Relaxed structures from a DFT study of interstitial H next to interstitial O in HfZrO4 (Pc)

They can include metastable forms and reference structures, such as a clean host or a free molecule. Learned potentials proposed many of the starting structures, and made any amorphous part.

A periodic cell (HHf24O97Zr24, charge -3), relaxed in DD-r2SCAN (20.5% exact exchange):
146
Lattice="-5.2573 -10.0683 5.0593 -5.2122 5.0342 -10.1186 5.2723 -5.0342 -10.1186" pbc="T T T"
Zr -0.098 -1.192 -17.708
O -1.362 -4.877 -16.47
O -1.375 0.197 -16.456
O -0.741 -2.239 -16.008
Hf -2.397 -6.209 -15.178
Hf 0.281 -3.836 -15.24
Hf -2.359 -1.163 -15.172
O -1.145 -4.819 -13.961
O 1.083 -2.385 -14.036
O -3.779 -5.227 -13.912
O -3.762 -0.214 -13.918
O -1.123 0.143 -13.921
O -4.535 -7.903 -13.389
O -1.889 -7.19 -13.372
O -4.498 -2.886 -13.35
O -1.803 -2.189 -13.329
Zr -2.715 -3.867 -12.657
Zr -2.697 1.144 -12.665
Zr -2.74 -8.886 -12.621
Zr -5.361 -6.222 -12.625
Zr -0.103 -6.126 -12.625
Zr 0.05 -1.359 -12.52
Zr 2.353 -3.661 -12.432
O 0.359 -3.378 -12.093
O -1.423 -9.911 -11.356
O -4.014 -5.199 -11.367
O -1.447 -4.94 -11.365
O 3.893 -4.834 -11.418
O -3.988 -0.188 -11.401
O -1.377 0.17 -11.381
O -4.052 -10.245 -11.348
O 1.328 -5.419 -11.314
O -3.328 -7.865 -10.866
O -3.299 2.178 -10.863
O -5.898 -7.189 -10.784
O -0.692 -7.248 -10.815
O -3.245 -2.858 -10.822
O -5.898 -2.169 -10.82
O -0.578 -1.997 -10.426
O 2.131 -3.161 -10.205
Hf -5.05 1.169 -10.164
Hf -5.045 -8.902 -10.073
Hf 0.165 -8.926 -10.096
Hf -2.445 -6.227 -10.099
Hf 2.832 -6.212 -10.136
Hf -5.032 -3.856 -10.116
Hf 0.202 -3.88 -10.087
Hf -2.411 -1.158 -10.102
Hf -2.534 -11.374 -10.017
O 4.069 -4.875 -8.875
O -6.408 -4.837 -8.862
O -3.839 -0.199 -8.89
O -6.426 0.192 -8.883
O -1.204 0.222 -8.854
O -3.707 -10.09 -8.814
O -1.162 -9.947 -8.835
O 1.388 -5.319 -8.819
O -3.802 -5.203 -8.849
O -1.218 -4.841 -8.849
O -1.671 -12.447 -8.491
O -4.539 2.18 -8.423
O 0.676 -7.955 -8.252
O -4.508 -7.835 -8.306
O -7.137 -7.201 -8.312
O -1.893 -7.196 -8.305
O 3.32 -7.207 -8.322
O -4.535 -2.878 -8.3
O -7.125 -2.166 -8.328
O -1.994 -2.099 -8.203
O 0.615 -2.968 -8.096
Zr 2.457 -3.858 -7.653
Zr -2.754 1.164 -7.675
Zr -0.13 -11.27 -7.595
Zr 2.486 -8.877 -7.581
Zr -5.37 -6.189 -7.591
Zr -0.128 -6.207 -7.578
Zr -7.978 -3.857 -7.596
Zr -2.755 -3.841 -7.56
Zr -5.386 -1.171 -7.606
Zr -0.167 -1.19 -7.582
Zr -2.734 -8.851 -7.523
H -3.111 -11.874 -6.909
O 1.238 -10.27 -6.304
O -1.377 -9.896 -6.308
O -9.24 -5.228 -6.318
O -4.006 -5.199 -6.301
O 1.253 -5.243 -6.298
O -1.377 -4.854 -6.31
O -6.62 -4.831 -6.306
O -4.003 -0.201 -6.332
O -1.41 0.188 -6.334
O -4.052 -10.122 -6.247
O -3.338 2.22 -6.079
O -0.732 -12.272 -5.791
O -5.949 -7.2 -5.803
O -8.574 -2.85 -5.777
O -5.946 -2.187 -5.783
O 1.919 -7.9 -5.734
O -3.332 -7.832 -5.729
O -0.709 -7.226 -5.748
O -3.318 -2.851 -5.727
O 1.951 -2.873 -5.737
O -0.71 -2.179 -5.735
Hf 0.177 -13.949 -5.078
Hf 0.186 -8.914 -5.06
Hf -7.682 -6.2 -5.077
Hf 0.21 -3.853 -5.074
Hf -2.474 -11.282 -5.04
Hf -5.097 -8.86 -5.033
Hf -2.428 -6.179 -5.028
Hf -5.05 -3.84 -5.032
Hf -2.429 -1.135 -5.026
O -1.094 0.063 -3.862
O -3.843 -10.283 -3.769
O -1.208 -9.897 -3.81
O -9.045 -5.212 -3.794
O -3.812 -5.192 -3.778
O -6.439 -4.832 -3.79
O -1.174 -4.847 -3.799
O -3.794 -0.044 -3.787
O -7.137 -7.215 -3.346
O 0.709 -2.893 -3.258
O -4.535 -7.893 -3.236
O -1.918 -7.201 -3.229
O -4.549 -2.815 -3.233
O -1.945 -2.173 -3.228
O -1.934 -12.167 -3.117
Zr -0.14 -1.183 -2.55
Zr -2.791 -8.906 -2.522
Zr -5.437 -6.212 -2.504
Zr -0.14 -6.215 -2.54
Zr -2.788 -3.835 -2.493
O -1.405 -9.862 -1.251
O -1.407 -4.872 -1.278
O -4.046 -10.252 -1.24
O -4.05 -5.239 -1.245
O -5.983 -7.244 -0.783
O -0.734 -2.198 -0.751
O -3.326 -7.889 -0.712
O -3.315 -2.939 -0.638
Hf -2.447 -11.248 -0.006
Hf -5.103 -8.88 0.022
Hf -2.457 -6.205 -0.004
O -3.779 -10.259 1.272
O -3.817 -5.243 1.275
O -4.475 -7.905 1.8

A periodic cell (HHf24O97Zr24, charge +1), relaxed in r2SCAN:
146
Lattice="-5.2808 -10.1022 5.078 -5.2348 5.0511 -10.1561 5.2962 -5.0511 -10.1561" pbc="T T T"
Zr -0.137 -1.09 -17.676
O -1.346 -4.851 -16.493
O -1.344 0.208 -16.485
O -0.616 -2.13 -15.77
Hf -2.416 -6.23 -15.244
Hf 0.166 -3.92 -15.197
Hf -2.414 -1.184 -15.209
O -3.797 -5.252 -13.971
O -1.176 -4.866 -13.968
O -3.816 -0.199 -13.999
O -1.159 0.189 -13.966
O -4.538 -7.923 -13.386
O -1.891 -7.216 -13.429
O -4.544 -2.914 -13.416
O 0.699 -2.923 -13.351
O -1.939 -2.149 -13.36
Zr -2.732 -8.893 -12.686
Zr -5.385 -6.226 -12.691
Zr -0.107 -6.239 -12.681
Zr -2.759 -3.878 -12.682
Zr 2.51 -3.866 -12.654
Zr -0.118 -1.191 -12.685
Zr -2.739 1.172 -12.736
O -3.987 -0.264 -11.482
O -3.952 -10.321 -11.36
O -1.331 -9.872 -11.402
O 1.277 -5.257 -11.409
O -4.003 -5.247 -11.409
O -1.364 -4.865 -11.421
O 3.899 -4.873 -11.408
O -1.372 0.185 -11.415
O -3.329 2.167 -10.989
O -0.679 -7.227 -10.852
O -5.947 -2.191 -10.871
O -3.306 -7.919 -10.835
O -5.94 -7.233 -10.849
O -3.31 -2.891 -10.844
O 1.955 -2.875 -10.833
O -0.683 -2.189 -10.84
Hf -5.1 1.078 -10.351
Hf 0.238 -8.909 -10.159
Hf -5.065 -3.879 -10.151
Hf 0.205 -3.895 -10.166
Hf -2.423 -1.196 -10.178
Hf -2.362 -11.13 -10.091
Hf -5.048 -8.9 -10.118
Hf -2.428 -6.213 -10.145
Hf 2.862 -6.233 -10.146
O -3.8 -10.268 -8.85
O -1.166 -9.891 -8.876
O 1.445 -5.252 -8.9
O -3.824 -5.236 -8.881
O -6.449 -4.845 -8.869
O -1.19 -4.848 -8.896
O 4.069 -4.841 -8.895
O -3.821 -0.098 -8.945
O -6.419 0.227 -8.926
O -1.16 0.161 -8.9
O -4.596 2.52 -8.912
O -7.175 -7.222 -8.361
O -1.92 -12.244 -8.294
O -4.558 -7.928 -8.309
O 0.725 -7.935 -8.327
O -1.921 -7.205 -8.324
O 3.361 -7.191 -8.275
O -4.547 -2.851 -8.346
O 0.702 -2.906 -8.336
O -7.18 -2.146 -8.327
O -1.943 -2.134 -8.311
Zr -0.12 -11.296 -7.595
Zr -2.764 -8.892 -7.572
Zr 2.503 -8.911 -7.623
Zr -5.422 -6.229 -7.594
Zr -0.131 -6.225 -7.619
Zr -8.019 -3.867 -7.595
Zr -2.777 -3.863 -7.617
Zr 2.49 -3.867 -7.63
Zr -5.391 -1.157 -7.625
Zr -0.105 -1.212 -7.613
Zr -2.654 1.074 -7.646
O -4.55 2.058 -7.544
O 1.255 -5.243 -6.352
O -1.39 -4.862 -6.352
O -4.018 -10.298 -6.322
O 1.258 -10.29 -6.339
O -1.379 -9.909 -6.33
O -9.307 -5.255 -6.315
O -4.039 -5.24 -6.333
O -6.688 -4.886 -6.306
O -3.979 -0.21 -6.327
O -1.364 0.195 -6.324
O -0.691 -12.286 -5.77
O -3.344 -7.91 -5.771
O 1.955 -7.924 -5.77
O -5.994 -7.247 -5.758
O -0.696 -7.238 -5.781
O -8.603 -2.858 -5.785
O -3.343 -2.894 -5.769
O 1.929 -2.858 -5.803
O -5.965 -2.191 -5.799
O -0.705 -2.191 -5.795
O -3.166 2.083 -5.534
Hf 0.197 -13.978 -5.061
Hf -2.437 -11.275 -5.073
Hf -5.077 -8.932 -5.085
Hf 0.194 -8.935 -5.086
Hf -7.771 -6.274 -5.05
Hf -2.447 -6.21 -5.088
Hf -5.106 -3.895 -5.069
Hf 0.192 -3.885 -5.096
Hf -2.453 -1.222 -5.076
H -2.451 1.564 -5.139
O -3.826 -10.301 -3.807
O -1.198 -9.909 -3.813
O -3.835 -5.251 -3.812
O -9.073 -5.158 -3.78
O -6.461 -4.9 -3.793
O -1.209 -4.862 -3.835
O -3.84 -0.193 -3.809
O -1.217 0.226 -3.826
O -1.951 -7.228 -3.277
O 0.69 -2.891 -3.293
O -1.95 -2.163 -3.285
O -1.943 -12.258 -3.244
O -4.591 -7.955 -3.24
O -7.25 -7.25 -3.216
O -4.579 -2.898 -3.249
Zr -0.167 -6.275 -2.589
Zr -2.791 -3.869 -2.557
Zr -0.155 -1.185 -2.554
Zr -2.779 -8.934 -2.545
Zr -5.41 -6.244 -2.524
O -4.028 -10.297 -1.254
O -1.404 -9.908 -1.25
O -4.03 -5.247 -1.261
O -1.421 -4.909 -1.31
O -0.772 -2.252 -0.828
O -3.343 -7.911 -0.71
O -5.99 -7.232 -0.666
O -3.342 -2.869 -0.701
Hf -2.451 -11.283 -0.001
Hf -5.038 -8.925 0.016
Hf -2.459 -6.235 0.002
O -3.837 -10.288 1.275
O -3.835 -5.238 1.263
O -4.566 -7.936 1.828

A periodic cell (HHf24O97Zr24, charge -1), relaxed in r2SCAN:
146
Lattice="-5.2808 -10.1022 5.078 -5.2348 5.0511 -10.1561 5.2962 -5.0511 -10.1561" pbc="T T T"
Zr -0.033 -1.239 -17.703
O -1.368 -4.873 -16.487
O -1.451 0.134 -16.478
O -0.563 -2.196 -15.839
Hf -2.423 -6.232 -15.226
Hf -2.436 -1.175 -15.215
Hf 0.214 -3.907 -15.08
O 2.152 -3.235 -14.817
O -3.807 -5.231 -13.963
O -3.819 -0.187 -13.989
O -1.192 0.191 -13.961
O -1.215 -4.877 -13.948
O -4.509 -7.902 -13.455
O -1.91 -7.221 -13.408
O -4.542 -2.887 -13.404
O -1.954 -2.143 -13.372
O 0.503 -3.046 -13.059
Zr 2.449 -3.859 -12.752
Zr -0.134 -6.271 -12.662
Zr -5.382 -6.232 -12.72
Zr -2.759 -3.882 -12.68
Zr -0.148 -1.184 -12.658
Zr -2.756 1.186 -12.721
Zr -2.769 -8.906 -12.628
O -4.225 -9.975 -11.51
O -1.415 -9.972 -11.405
O 1.286 -5.272 -11.399
O -4.019 -5.233 -11.412
O -1.369 -4.87 -11.4
O 3.901 -4.843 -11.432
O -4 -0.207 -11.444
O -1.375 0.188 -11.427
O -5.972 -7.231 -10.9
O -5.948 -2.189 -10.866
O -3.322 2.191 -10.928
O -3.314 -7.854 -10.812
O -0.689 -7.262 -10.827
O -3.315 -2.884 -10.844
O 1.976 -2.887 -10.793
O -0.682 -2.153 -10.772
Hf 2.859 -6.209 -10.155
Hf -5.073 -3.873 -10.157
Hf 0.23 -3.878 -10.179
Hf -2.431 -1.194 -10.183
Hf -5.08 1.164 -10.217
Hf 0.196 -8.953 -10.146
Hf -5.124 -8.876 -10.124
Hf -2.422 -6.206 -10.126
Hf -2.38 -11.443 -9.971
O -3.849 -10.36 -8.916
O -1.172 -9.943 -8.877
O 1.462 -5.254 -8.886
O -3.815 -5.231 -8.88
O -6.454 -4.861 -8.903
O 4.122 -4.88 -8.879
O -1.17 -4.848 -8.88
O -3.83 -0.239 -8.922
O -6.446 0.176 -8.905
O -1.188 0.174 -8.925
O -4.574 2.122 -8.498
O -7.163 -7.226 -8.382
O 0.706 -7.952 -8.32
O -4.53 -7.943 -8.31
O -1.921 -7.218 -8.301
O 3.369 -7.222 -8.306
O -4.576 -2.885 -8.321
O 0.697 -2.908 -8.318
O -7.182 -2.163 -8.329
O -1.949 -2.144 -8.315
O -1.893 -12.157 -8.011
Zr -2.76 1.11 -7.745
Zr -2.762 -8.95 -7.63
Zr 2.516 -8.917 -7.622
Zr -5.387 -6.222 -7.631
Zr -0.131 -6.232 -7.616
Zr -8.04 -3.868 -7.632
Zr 2.507 -3.887 -7.614
Zr -2.775 -3.847 -7.604
Zr -5.408 -1.165 -7.598
Zr -0.133 -1.203 -7.641
Zr -0.076 -11.288 -7.547
O -3.301 2.999 -6.686
O -6.642 -4.845 -6.354
O -4.021 -0.033 -6.359
O -1.399 0.218 -6.385
O -4.016 -10.285 -6.345
O 1.265 -10.268 -6.308
O -1.363 -9.874 -6.319
O -9.28 -5.245 -6.347
O -4.025 -5.223 -6.325
O 1.204 -5.229 -6.338
O -1.411 -4.848 -6.333
O -5.949 -7.246 -5.869
O -3.321 -7.918 -5.782
O 1.954 -7.907 -5.784
O -0.681 -7.211 -5.758
O -8.589 -2.858 -5.826
O 1.92 -2.861 -5.786
O -3.36 -2.81 -5.788
O -5.954 -2.17 -5.762
O -0.72 -2.166 -5.797
O -0.629 -12.247 -5.671
Hf 0.2 -13.993 -5.059
Hf -2.423 -11.29 -5.09
Hf -5.069 -8.909 -5.088
Hf 0.189 -8.913 -5.072
Hf -7.69 -6.223 -5.134
Hf -2.443 -6.224 -5.082
Hf -5.08 -3.872 -5.061
Hf 0.168 -3.861 -5.093
Hf -2.455 -1.119 -5.086
O -3.831 -10.299 -3.83
O -1.2 -9.9 -3.809
O -9.036 -5.273 -3.803
O -3.822 -5.255 -3.805
O -6.453 -4.886 -3.82
O -1.203 -4.856 -3.817
O -3.937 -0.39 -3.778
O -1.188 0.159 -3.828
O -7.073 -7.317 -3.462
O -4.549 -7.938 -3.259
O -1.936 -7.219 -3.26
O 0.694 -2.883 -3.276
O -1.943 -2.178 -3.288
O -1.948 -12.259 -3.237
O -4.606 -2.963 -3.195
Zr -2.779 -8.93 -2.554
Zr -0.161 -6.234 -2.556
Zr -5.403 -6.22 -2.539
Zr -2.786 -3.853 -2.528
Zr -0.161 -1.179 -2.544
H -8.113 -6.691 -2.364
O -4.039 -10.306 -1.279
O -1.407 -9.904 -1.263
O -1.421 -4.886 -1.272
O -4.044 -5.259 -1.246
O -0.746 -2.209 -0.764
O -3.341 -7.934 -0.701
O -5.968 -7.27 -0.678
O -3.343 -2.876 -0.677
Hf -2.466 -11.272 -0.024
Hf -5.084 -8.96 -0.015
Hf -2.461 -6.237 0.001
O -3.844 -10.302 1.253
O -3.835 -5.25 1.277
O -4.595 -7.948 1.81

A periodic cell (HHf24O97Zr24, charge -3), relaxed in r2SCAN:
146
Lattice="-5.2808 -10.1022 5.078 -5.2348 5.0511 -10.1561 5.2962 -5.0511 -10.1561" pbc="T T T"
Zr -0.096 -1.196 -17.776
O -1.371 -4.895 -16.529
O -1.384 0.199 -16.513
O -0.743 -2.25 -16.068
Hf 0.285 -3.851 -15.301
Hf -2.407 -6.231 -15.237
Hf -2.367 -1.167 -15.231
O 1.083 -2.394 -14.092
O -3.79 -5.248 -13.963
O -1.145 -4.831 -14.016
O -3.773 -0.217 -13.97
O -1.12 0.143 -13.972
O -4.558 -7.933 -13.44
O -1.9 -7.211 -13.423
O -4.522 -2.898 -13.401
O -1.814 -2.195 -13.38
Zr -2.749 -8.916 -12.67
Zr -5.382 -6.244 -12.675
Zr -0.101 -6.143 -12.676
Zr -2.726 -3.879 -12.707
Zr -2.706 1.147 -12.715
Zr 0.052 -1.363 -12.566
Zr 2.362 -3.672 -12.478
O 0.357 -3.397 -12.138
O 3.907 -4.85 -11.458
O -4.074 -10.281 -11.386
O -1.435 -9.947 -11.393
O 1.333 -5.442 -11.351
O -4.035 -5.218 -11.405
O -1.457 -4.957 -11.405
O -4.008 -0.189 -11.441
O -1.385 0.171 -11.42
O -3.342 -7.89 -10.904
O -0.695 -7.275 -10.852
O -3.261 -2.865 -10.861
O -5.924 -2.179 -10.859
O -3.313 2.188 -10.901
O -5.924 -7.218 -10.822
O -0.582 -2.011 -10.463
Hf 2.848 -6.234 -10.177
Hf -5.053 -3.868 -10.156
O 2.138 -3.168 -10.239
Hf -5.07 1.173 -10.206
Hf -2.542 -11.413 -10.056
Hf 0.168 -8.955 -10.136
Hf -5.066 -8.933 -10.112
Hf -2.455 -6.25 -10.139
Hf 0.205 -3.896 -10.123
Hf -2.42 -1.163 -10.142
O -1.159 -9.974 -8.868
O 1.399 -5.34 -8.851
O -3.813 -5.223 -8.881
O -6.432 -4.851 -8.894
O -1.219 -4.855 -8.882
O 4.092 -4.889 -8.908
O -3.852 -0.204 -8.924
O -6.449 0.196 -8.917
O -1.203 0.224 -8.887
O -3.716 -10.125 -8.846
O -1.688 -12.477 -8.516
O -4.562 2.185 -8.455
O 3.332 -7.229 -8.354
O -7.161 -2.171 -8.36
O 0.676 -7.983 -8.284
O -4.533 -7.865 -8.335
O -7.172 -7.224 -8.343
O -1.906 -7.217 -8.336
O -4.558 -2.889 -8.332
O -2.004 -2.104 -8.235
O 0.617 -2.979 -8.125
Zr 2.469 -3.872 -7.683
Zr -2.764 1.167 -7.709
Zr -0.127 -11.306 -7.626
Zr -2.742 -8.88 -7.551
Zr 2.499 -8.906 -7.611
Zr -5.392 -6.209 -7.621
Zr -0.127 -6.228 -7.608
Zr -8.013 -3.87 -7.627
Zr -2.766 -3.853 -7.59
Zr -5.41 -1.175 -7.638
Zr -0.166 -1.194 -7.612
H -3.14 -11.916 -6.929
O -4.022 -0.204 -6.355
O -1.417 0.189 -6.356
O 1.24 -10.304 -6.323
O -4.072 -10.154 -6.266
O -1.386 -9.931 -6.329
O 1.256 -5.262 -6.318
O -9.284 -5.247 -6.338
O -4.026 -5.216 -6.32
O -1.386 -4.87 -6.33
O -6.653 -4.847 -6.326
O -3.347 2.227 -6.101
O -0.737 -12.316 -5.81
O 1.928 -7.924 -5.752
O -0.713 -7.254 -5.768
O -5.975 -7.225 -5.822
O -8.613 -2.856 -5.797
O 1.958 -2.879 -5.756
O -5.973 -2.197 -5.803
O -0.714 -2.188 -5.753
O -3.346 -7.855 -5.745
O -3.332 -2.857 -5.745
Hf 0.178 -13.996 -5.1
Hf -2.483 -11.319 -5.06
Hf -5.119 -8.886 -5.053
Hf 0.189 -8.944 -5.081
Hf -7.715 -6.22 -5.098
Hf -5.071 -3.851 -5.052
Hf 0.213 -3.865 -5.095
Hf -2.437 -6.199 -5.048
Hf -2.438 -1.136 -5.047
O -1.096 0.069 -3.877
O -3.855 -10.321 -3.781
O -1.209 -9.928 -3.824
O -9.08 -5.232 -3.808
O -3.824 -5.211 -3.79
O -1.174 -4.861 -3.813
O -6.462 -4.845 -3.803
O -3.807 -0.045 -3.803
O -7.173 -7.236 -3.359
O 0.708 -2.906 -3.27
O -4.559 -7.923 -3.246
O -1.93 -7.223 -3.242
O -4.573 -2.825 -3.245
O -1.957 -2.176 -3.241
O -1.945 -12.206 -3.128
Zr -0.139 -6.236 -2.552
Zr -0.139 -1.187 -2.563
Zr -2.8 -8.936 -2.534
Zr -5.459 -6.231 -2.515
Zr -2.799 -3.846 -2.504
O -1.414 -9.895 -1.253
O -1.415 -4.888 -1.28
O -4.066 -10.287 -1.242
O -4.071 -5.257 -1.246
O -6.007 -7.271 -0.781
O -0.737 -2.209 -0.754
O -3.339 -7.913 -0.713
O -3.328 -2.947 -0.638
Hf -2.455 -11.287 -0.009
Hf -5.122 -8.912 0.016
Hf -2.467 -6.226 -0.008
O -3.791 -10.298 1.277
O -3.828 -5.263 1.281
O -4.503 -7.936 1.806
